Relaxed surfaces of YPa3Pt4 (P-1)

Miller indices refer to the conventional cell with roughly a = 7.3 Å, b = 7.3 Å, c = 7.4 Å, alpha = 75.0°, beta = 75.0°, gamma = 74.6°. A slab's termination, or an adsorbate's site, needn't be the most stable one. Unless it was free, the lattice is the bulk crystal's, which may come from another functional.

A (101) slab with O added as an adsorbate (1 O, 12 Pa, 16 Pt and 4 Y atoms), relaxed in RPBE with the first 16 atoms held:
33
Lattice="7.3203 0 0 -0.006 9.0012 0 0 0 24.5687" pbc="T T F"
Y 6.996 3.153 6.512
Pa 3.353 7.612 6.599
Pt 4.808 1.075 6.723
Pt 1.246 5.705 6.716
Pa 6.982 8.311 7.131
Pa 3.329 3.771 7.176
Pt 1.78 1.236 7.291
Pt 5.42 5.812 7.278
Pt 5.679 3.34 9.138
Pt 2.03 7.902 9.069
Pa 4.243 0.817 9.437
Pa 0.52 5.346 9.394
Pa 0.586 1.63 9.931
Pt 2.772 3.517 9.981
Y 4.222 6.12 9.969
Pt 6.519 8.067 9.969
Pa 5.398 3.325 12.047
Pt 3.168 1.424 12.077
Pt 6.749 5.888 12.145
Y 1.719 7.804 12.133
Pa 1.688 4.137 12.655
Pa 5.409 8.577 12.672
Pt 0.263 1.593 12.905
Pt 3.916 6.043 13.041
Pt 4.057 3.505 14.507
Pt 0.475 8.107 14.795
Pa 2.503 1.122 14.881
Pa 6.166 5.614 15.091
Pt 4.661 8.453 15.317
Pt 1.094 3.853 15.38
Y 6.231 1.826 15.487
Pa 2.691 6.238 15.629
O 4.554 5.886 16.521

A (101) slab with O added as an adsorbate (1 O, 12 Pa, 16 Pt and 4 Y atoms), relaxed in RPBE with the first 16 atoms held:
33
Lattice="7.3203 0 0 -0.006 9.0012 0 0 0 24.5687" pbc="T T F"
Y 6.996 3.153 6.512
Pa 3.353 7.612 6.599
Pt 4.808 1.075 6.723
Pt 1.246 5.705 6.716
Pa 6.982 8.311 7.131
Pa 3.329 3.771 7.176
Pt 1.78 1.236 7.291
Pt 5.42 5.812 7.278
Pt 5.679 3.34 9.138
Pt 2.03 7.902 9.069
Pa 4.243 0.817 9.437
Pa 0.52 5.346 9.394
Pa 0.586 1.63 9.931
Pt 2.772 3.517 9.981
Y 4.222 6.12 9.969
Pt 6.519 8.067 9.969
Y 1.736 7.825 12.034
Pt 3.197 1.428 12.122
Pa 5.369 3.291 12.148
Pt 6.751 5.855 12.113
Pa 1.696 4.075 12.676
Pa 5.385 8.579 12.703
Pt 0.26 1.571 12.902
Pt 3.897 6.016 12.963
Pt 0.405 7.985 14.595
Pt 4.169 3.697 14.766
Pa 6.199 5.617 14.949
Pa 2.536 1.167 15.062
Pt 1.191 4.092 15.441
Pa 2.565 6.407 15.414
Pt 4.711 8.236 15.411
Y 6.401 1.711 15.634
O 1.162 1.671 16.447

A (101) slab (12 Pa, 16 Pt and 4 Y atoms), relaxed in RPBE with the first 16 atoms held:
32
Lattice="7.3203 0 0 -0.006 9.0012 0 0 0 24.5687" pbc="T T F"
Y 6.996 3.153 6.512
Pa 3.353 7.612 6.599
Pt 4.808 1.075 6.723
Pt 1.246 5.705 6.716
Pa 6.982 8.311 7.131
Pa 3.329 3.771 7.176
Pt 1.78 1.236 7.291
Pt 5.42 5.812 7.278
Pt 5.679 3.34 9.138
Pt 2.03 7.902 9.069
Pa 4.243 0.817 9.437
Pa 0.52 5.346 9.394
Pa 0.586 1.63 9.931
Pt 2.772 3.517 9.981
Y 4.222 6.12 9.969
Pt 6.519 8.067 9.969
Pt 3.178 1.418 12.086
Pa 5.37 3.299 12.14
Pt 6.74 5.865 12.096
Y 1.72 7.816 12.105
Pa 1.71 4.117 12.629
Pa 5.424 8.591 12.676
Pt 0.274 1.592 12.947
Pt 3.91 6.034 13.004
Pt 4.166 3.7 14.772
Pt 0.528 8.12 14.797
Pa 2.627 1.165 14.896
Pa 6.284 5.622 14.937
Pt 1.135 3.851 15.345
Pt 4.695 8.228 15.356
Pa 2.592 6.312 15.476
Y 6.272 1.778 15.563

A (101) slab with OH added as an adsorbate (1 H, 1 O, 12 Pa, 16 Pt and 4 Y atoms), relaxed in RPBE with the first 16 atoms held:
34
Lattice="7.3203 0 0 -0.006 9.0012 0 0 0 24.5687" pbc="T T F"
Y 6.996 3.153 6.512
Pa 3.353 7.612 6.599
Pt 4.808 1.075 6.723
Pt 1.246 5.705 6.716
Pa 6.982 8.311 7.131
Pa 3.329 3.771 7.176
Pt 1.78 1.236 7.291
Pt 5.42 5.812 7.278
Pt 5.679 3.34 9.138
Pt 2.03 7.902 9.069
Pa 4.243 0.817 9.437
Pa 0.52 5.346 9.394
Pa 0.586 1.63 9.931
Pt 2.772 3.517 9.981
Y 4.222 6.12 9.969
Pt 6.519 8.067 9.969
Pt 3.172 1.42 12.08
Pa 5.36 3.311 12.126
Pt 6.76 5.867 12.094
Y 1.73 7.81 12.128
Pa 1.732 4.137 12.634
Pa 5.426 8.587 12.649
Pt 0.271 1.61 12.927
Pt 3.925 6.044 13.033
Pt 4.141 3.658 14.746
Pt 0.477 8.133 14.774
Pa 2.591 1.131 14.873
Pa 6.261 5.602 14.906
Pt 1.093 3.795 15.301
Pt 4.692 8.219 15.28
Y 6.238 1.76 15.54
Pa 2.552 6.285 15.682
O 2.633 6.448 17.756
H 2.885 6.734 18.645

A (101) slab with OH added as an adsorbate (1 H, 1 O, 12 Pa, 16 Pt and 4 Y atoms), relaxed in RPBE with the first 16 atoms held:
34
Lattice="7.3203 0 0 -0.006 9.0012 0 0 0 24.5687" pbc="T T F"
Y 6.996 3.153 6.512
Pa 3.353 7.612 6.599
Pt 4.808 1.075 6.723
Pt 1.246 5.705 6.716
Pa 6.982 8.311 7.131
Pa 3.329 3.771 7.176
Pt 1.78 1.236 7.291
Pt 5.42 5.812 7.278
Pt 5.679 3.34 9.138
Pt 2.03 7.902 9.069
Pa 4.243 0.817 9.437
Pa 0.52 5.346 9.394
Pa 0.586 1.63 9.931
Pt 2.772 3.517 9.981
Y 4.222 6.12 9.969
Pt 6.519 8.067 9.969
Y 1.745 7.833 12.042
Pt 3.193 1.436 12.127
Pt 6.748 5.87 12.11
Pa 5.379 3.295 12.152
Pa 1.711 4.098 12.635
Pa 5.412 8.601 12.683
Pt 0.28 1.595 12.955
Pt 3.906 6.02 12.986
Pt 0.438 8.024 14.616
Pt 4.14 3.654 14.783
Pa 6.175 5.617 14.941
Pa 2.553 1.134 15.02
Pt 1.141 4.05 15.353
Pa 2.56 6.385 15.428
Pt 4.686 8.243 15.38
Y 6.351 1.706 15.652
O 1.108 1.438 16.825
H 1.364 2.21 17.37

A (101) slab with OH added as an adsorbate (1 H, 1 O, 12 Pa, 16 Pt and 4 Y atoms), relaxed in RPBE with the first 16 atoms held:
34
Lattice="7.3203 0 0 -0.006 9.0012 0 0 0 24.5687" pbc="T T F"
Y 6.996 3.153 6.512
Pa 3.353 7.612 6.599
Pt 4.808 1.075 6.723
Pt 1.246 5.705 6.716
Pa 6.982 8.311 7.131
Pa 3.329 3.771 7.176
Pt 1.78 1.236 7.291
Pt 5.42 5.812 7.278
Pt 5.679 3.34 9.138
Pt 2.03 7.902 9.069
Pa 4.243 0.817 9.437
Pa 0.52 5.346 9.394
Pa 0.586 1.63 9.931
Pt 2.772 3.517 9.981
Y 4.222 6.12 9.969
Pt 6.519 8.067 9.969
Pt 3.171 1.436 12.084
Pa 5.4 3.326 12.063
Y 1.73 7.808 12.11
Pt 6.74 5.888 12.159
Pa 5.422 8.588 12.631
Pa 1.691 4.137 12.651
Pt 0.271 1.592 12.912
Pt 3.907 6.036 13.057
Pt 4.081 3.509 14.557
Pt 0.447 8.073 14.768
Pa 2.51 1.105 14.873
Pa 6.163 5.601 15.079
Pt 4.633 8.31 15.243
Pt 1.075 3.865 15.373
Y 6.229 1.762 15.487
Pa 2.603 6.269 15.586
O 4.439 5.657 16.875
H 4.329 4.711 17.124

A (101) slab with H added as an adsorbate (1 H, 12 Pa, 16 Pt and 4 Y atoms), relaxed in RPBE with the first 16 atoms held:
33
Lattice="7.3203 0 0 -0.006 9.0012 0 0 0 24.5687" pbc="T T F"
Y 6.996 3.153 6.512
Pa 3.353 7.612 6.599
Pt 4.808 1.075 6.723
Pt 1.246 5.705 6.716
Pa 6.982 8.311 7.131
Pa 3.329 3.771 7.176
Pt 1.78 1.236 7.291
Pt 5.42 5.812 7.278
Pt 5.679 3.34 9.138
Pt 2.03 7.902 9.069
Pa 4.243 0.817 9.437
Pa 0.52 5.346 9.394
Pa 0.586 1.63 9.931
Pt 2.772 3.517 9.981
Y 4.222 6.12 9.969
Pt 6.519 8.067 9.969
Pt 3.177 1.423 12.083
Pa 5.363 3.309 12.143
Pt 6.743 5.872 12.109
Y 1.731 7.822 12.089
Pa 1.706 4.132 12.649
Pa 5.429 8.596 12.666
Pt 0.276 1.605 12.939
Pt 3.91 6.041 13.011
Pt 4.155 3.689 14.769
Pt 0.506 8.107 14.762
Pa 2.605 1.148 14.9
Pa 6.253 5.644 14.95
Pt 4.688 8.233 15.347
Pt 1.128 3.909 15.415
Pa 2.57 6.326 15.48
Y 6.273 1.764 15.57
H 1.115 2.358 16.414

A (101) slab with H added as an adsorbate (1 H, 12 Pa, 16 Pt and 4 Y atoms), relaxed in RPBE with the first 16 atoms held:
33
Lattice="7.3203 0 0 -0.006 9.0012 0 0 0 24.5687" pbc="T T F"
Y 6.996 3.153 6.512
Pa 3.353 7.612 6.599
Pt 4.808 1.075 6.723
Pt 1.246 5.705 6.716
Pa 6.982 8.311 7.131
Pa 3.329 3.771 7.176
Pt 1.78 1.236 7.291
Pt 5.42 5.812 7.278
Pt 5.679 3.34 9.138
Pt 2.03 7.902 9.069
Pa 4.243 0.817 9.437
Pa 0.52 5.346 9.394
Pa 0.586 1.63 9.931
Pt 2.772 3.517 9.981
Y 4.222 6.12 9.969
Pt 6.519 8.067 9.969
Pt 3.192 1.424 12.1
Pa 5.384 3.317 12.119
Pt 6.759 5.87 12.107
Y 1.727 7.82 12.108
Pa 1.719 4.114 12.625
Pa 5.425 8.601 12.702
Pt 0.277 1.6 12.938
Pt 3.921 6.041 13.009
Pt 4.158 3.673 14.742
Pt 0.523 8.112 14.782
Pa 2.622 1.155 14.911
Pa 6.269 5.617 14.966
Pt 1.14 3.844 15.34
Pt 4.703 8.286 15.412
Pa 2.607 6.298 15.489
Y 6.262 1.789 15.559
H 4.75 6.686 16.503

A (101) slab with CO added as an adsorbate (1 C, 1 O, 12 Pa, 16 Pt and 4 Y atoms), relaxed in RPBE with the first 16 atoms held:
34
Lattice="7.3203 0 0 -0.006 9.0012 0 0 0 24.5687" pbc="T T F"
Y 6.996 3.153 6.512
Pa 3.353 7.612 6.599
Pt 4.808 1.075 6.723
Pt 1.246 5.705 6.716
Pa 6.982 8.311 7.131
Pa 3.329 3.771 7.176
Pt 1.78 1.236 7.291
Pt 5.42 5.812 7.278
Pt 5.679 3.34 9.138
Pt 2.03 7.902 9.069
Pa 4.243 0.817 9.437
Pa 0.52 5.346 9.394
Pa 0.586 1.63 9.931
Pt 2.772 3.517 9.981
Y 4.222 6.12 9.969
Pt 6.519 8.067 9.969
Y 1.768 7.842 12.023
Pt 3.179 1.464 12.112
Pa 5.368 3.316 12.134
Pt 6.792 5.859 12.141
Pa 5.378 8.594 12.61
Pa 1.729 4.111 12.713
Pt 0.275 1.585 12.903
Pt 3.915 6.025 13.059
Pt 0.228 7.858 14.429
Pt 4.207 3.607 14.809
Pa 2.673 1.132 15.032
Pa 6.166 5.509 14.969
Pt 4.772 8.226 15.303
Pt 1.22 3.995 15.401
Y 6.459 1.648 15.611
Pa 2.466 6.595 15.58
C 1.392 8.472 16.236
O 1.066 0.732 16.674
